Relaxed structures from a DFT study of the aqueous cleavage of the Sn-O bond of Sn(OH)3-OSn(OH)3 (a cluster model of SnO2) by acid hydrolysis with H3O⁺; 3 further explicit waters, hydrolysis

They can include metastable forms and fragments. Learned potentials proposed many of the starting structures.

The reactants' complex (15 H, 11 O and 2 Sn atoms, charge +1, singlet), relaxed in B3LYP-D4 in a continuum of water:
28
pbc="F F F"
O -1.2 -1.071 -1.31
Sn 0.443 -2.031 -0.594
O 0.403 -2.256 1.411
O 2.149 -2.039 -1.617
O 1.039 -0.021 -0.081
Sn 0.226 1.518 1.086
O 0.003 2.664 -0.737
O -1.7 0.749 0.442
O 2.013 2.31 1.527
O -0.087 -3.906 -1.128
O 0.232 -0.012 2.623
O -0.881 2.756 2.197
O -0.538 1.172 -2.752
H -1.882 -1.679 -1.643
H -0.052 -3.067 1.692
H -1.648 0 -0.244
H 0.777 3.215 -0.946
H -2.271 0.444 1.168
H 2.741 1.753 1.205
H -0.937 -4.163 -0.735
H 1.802 0.282 -0.601
H -0.212 2.107 -1.576
H -1.3 1.478 -3.267
H -0.5 0.042 3.262
H -0.317 3.293 2.776
H 0.25 -0.964 2.242
H -0.822 0.32 -2.336
H 2.271 -2.893 -2.064

The products' complex (15 H, 11 O and 2 Sn atoms, charge +1, singlet), relaxed in B3LYP-D4 in a continuum of water:
28
pbc="F F F"
O 0.217 1.97 1.186
Sn 2.28 1.344 0.754
O 4.139 0.808 0.186
O 1.756 -0.359 1.7
O 1.561 1.354 -1.13
Sn -1.694 -1.085 -0.514
O 0.14 -0.733 -1.604
O -2.759 -0.562 -2.42
O -0.465 -1.507 1.213
O 2.866 2.916 1.825
O -3.398 -1.27 0.542
O -1.5 -2.934 -1.267
O -1.611 0.921 -0.233
H -0.044 1.897 2.119
H 4.807 1.124 0.815
H -2.625 -1.185 -3.157
H 0.696 0.106 -1.417
H -2.568 0.326 -2.772
H -0.955 -1.491 2.054
H 0.429 -1.022 1.373
H 2.286 1.359 -1.777
H 0.75 -1.488 -1.646
H -3.803 -2.143 0.418
H 2.109 3.414 2.176
H -2.1 -3.55 -0.817
H -2.469 1.269 0.06
H -0.527 1.523 0.628
H 2.484 -1.003 1.705
